Relaxed crystal structures

Pb3O(OH)2I2 (C2/m), relaxed in r2SCAN:
{"group": "C2/m", "cell": {"a": 13.624, "b": 6.027, "c": 12.373, "beta": 106.72}, "sites": [["Pb", "4i", 0.0613, 0, 0.889], ["Pb", "4i", 0.2027, 0, 0.351], ["Pb", "4i", 0.3818, 0, 0.8866], ["O", "4g", 0, 0.2485, 0], ["O", "8j", 0.0717, 0.238, 0.2486], ["H", "8j", 0.0362, 0.3018, 0.2984], ["I", "4i", 0.1549, 0, 0.5942], ["I", "4i", 0.2879, 0, 0.1331]]}

Pb(OH)I (Pnma), relaxed in PBE:
{"group": "Pnma", "cell": {"a": 7.953, "b": 4.277, "c": 10.747}, "sites": [["Pb", "4c", 0.1793, 0.25, 0.0819], ["O", "4c", 0.8838, 0.25, 0.032], ["H", "4c", 0.8093, 0.25, 0.1042], ["I", "4c", 0.4442, 0.25, 0.8203]]}

Pb2OIF (Cmme), relaxed in r2SCAN:
{"group": "Cmme", "cell": {"a": 5.935, "b": 13.621, "c": 5.954}, "sites": [["Pb", "8m", 0, 0.0916, 0.2198], ["O", "4a", 0.25, 0, 0], ["F", "4b", 0.25, 0, 0.5], ["I", "4g", 0, 0.25, 0.7577]]}
